Relaxed structures from a DFT study of these cases:
- Si in place of one Al atom in the top plane of the Al/Ir-terminated IrAl(110) surface
- Si in place of one Al atom 2.2 Å below the Al/Ir-terminated IrAl(110) surface
- Si in place of one Al atom 4.4 Å below the Al/Ir-terminated IrAl(110) surface

They can include metastable forms, forms that only their symmetry keeps from distorting, and reference structures, such as a clean host or a free molecule. Many lattices were held, and may come from another functional. Learned potentials proposed many of the starting structures, and made any amorphous part.

A slab (23 Al, 24 Ir and 1 Si atoms), relaxed in rev-vdW-DF2 with the first 16 atoms held:
48
Lattice="7.3646 0 0 -2.4549 6.9434 0 0 0 24.1" pbc="T T F"
Al 3.682 0 5.5
Ir 6.137 0.868 5.5
Al 1.227 1.736 5.5
Ir 3.682 2.604 5.5
Al -1.227 3.472 5.5
Ir 1.227 4.34 5.5
Al 3.682 5.207 5.5
Ir -1.227 6.075 5.5
Al 0 0 7.626
Ir 2.455 0.868 7.626
Al 4.91 1.736 7.626
Ir 0 2.604 7.626
Al 2.455 3.472 7.626
Ir 4.91 4.34 7.626
Al 0 5.207 7.626
Ir 2.455 6.075 7.626
Al 3.683 0.002 9.735
Al 1.227 1.737 9.739
Al -1.227 3.474 9.735
Al 3.683 5.21 9.739
Ir 6.138 0.87 9.755
Ir 3.683 2.606 9.754
Ir 1.228 4.342 9.754
Ir -1.227 6.077 9.755
Al 0.002 0.004 11.891
Ir 2.46 0.87 11.86
Al 4.914 1.738 11.893
Ir -0.001 2.61 11.861
Al 2.456 3.475 11.888
Ir 4.913 4.341 11.861
Al -0.001 5.213 11.893
Ir 2.453 6.081 11.861
Ir 6.134 0.875 13.963
Al 1.22 1.727 14.011
Ir 3.675 2.613 13.952
Ir 1.236 4.338 13.951
Al 3.691 5.223 14.011
Ir -1.222 6.077 13.962
Al 3.683 0.003 14.063
Al -1.227 3.475 14.063
Ir 2.453 0.942 16.038
Ir 0.068 2.628 16.039
Ir 4.842 4.322 16.038
Ir 2.458 6.007 16.038
Si 2.455 3.474 16.196
Al 0 0.003 16.306
Al 4.955 1.707 16.284
Al -0.045 5.242 16.284

A slab (23 Al, 24 Ir and 1 Si atoms), relaxed in rev-vdW-DF2 with the first 16 atoms held:
48
Lattice="7.3646 0 0 -2.4549 6.9434 0 0 0 24.1" pbc="T T F"
Al 3.682 0 5.5
Ir 6.137 0.868 5.5
Al 1.227 1.736 5.5
Ir 3.682 2.604 5.5
Al -1.227 3.472 5.5
Ir 1.227 4.34 5.5
Al 3.682 5.207 5.5
Ir -1.227 6.075 5.5
Al 0 0 7.626
Ir 2.455 0.868 7.626
Al 4.91 1.736 7.626
Ir 0 2.604 7.626
Al 2.455 3.472 7.626
Ir 4.91 4.34 7.626
Al 0 5.207 7.626
Ir 2.455 6.075 7.626
Al 3.683 0 9.73
Al 1.224 1.739 9.741
Al -1.227 3.472 9.736
Al 3.686 5.205 9.741
Ir 6.142 0.868 9.755
Ir 3.682 2.608 9.755
Ir 1.23 4.336 9.755
Ir -1.231 6.076 9.755
Al 0.002 0.001 11.895
Ir 2.452 0.872 11.86
Al 4.901 1.722 11.866
Ir -0.017 2.618 11.882
Al 2.456 3.473 11.895
Ir 4.93 4.327 11.882
Al 0.012 5.223 11.866
Ir 2.461 6.074 11.86
Ir 6.139 0.907 13.933
Ir 3.72 2.618 13.933
Ir 1.192 4.327 13.933
Ir -1.226 6.037 13.933
Al 3.683 0.001 14.042
Al 1.258 1.716 14.032
Al 3.654 5.229 14.032
Si -1.226 3.472 14.067
Ir 2.453 0.869 16.025
Ir -0.026 2.622 15.984
Ir 4.937 4.321 15.984
Ir 2.458 6.074 16.025
Al 0.001 0 16.273
Al 4.896 1.716 16.347
Al 2.455 3.472 16.272
Al 0.014 5.227 16.347

A slab (23 Al, 24 Ir and 1 Si atoms), relaxed in rev-vdW-DF2 with the first 16 atoms held:
48
Lattice="7.3646 0 0 -2.4549 6.9434 0 0 0 24.1" pbc="T T F"
Al 3.682 0 5.5
Ir 6.137 0.868 5.5
Al 1.227 1.736 5.5
Ir 3.682 2.604 5.5
Al -1.227 3.472 5.5
Ir 1.227 4.34 5.5
Al 3.682 5.207 5.5
Ir -1.227 6.075 5.5
Al 0 0 7.626
Ir 2.455 0.868 7.626
Al 4.91 1.736 7.626
Ir 0 2.604 7.626
Al 2.455 3.472 7.626
Ir 4.91 4.34 7.626
Al 0 5.207 7.626
Ir 2.455 6.075 7.626
Al 3.682 -0.001 9.734
Al 1.238 1.751 9.712
Al -1.228 3.471 9.734
Al 3.671 5.192 9.712
Ir 6.158 0.853 9.788
Ir 3.688 2.599 9.757
Ir 1.221 4.344 9.757
Ir -1.248 6.09 9.788
Ir 2.421 0.857 11.848
Ir 0 2.568 11.848
Ir 4.909 4.375 11.848
Ir 2.488 6.087 11.848
Si 0 0 11.898
Al 4.883 1.755 11.884
Al 2.454 3.471 11.889
Al 0.026 5.189 11.884
Ir 6.161 0.851 13.887
Ir 3.689 2.599 13.931
Ir 1.22 4.345 13.931
Ir -1.252 6.093 13.887
Al 3.682 0 14.035
Al -1.228 3.472 14.035
Al 1.241 1.756 14.059
Al 3.668 5.188 14.058
Ir 2.456 0.859 16.022
Ir -0.01 2.602 16.022
Ir 4.916 4.341 16.022
Ir 2.454 6.083 16.022
Al 7.364 -0.001 16.293
Al 4.906 1.738 16.301
Al 2.454 3.471 16.303
Al 0.002 5.205 16.3
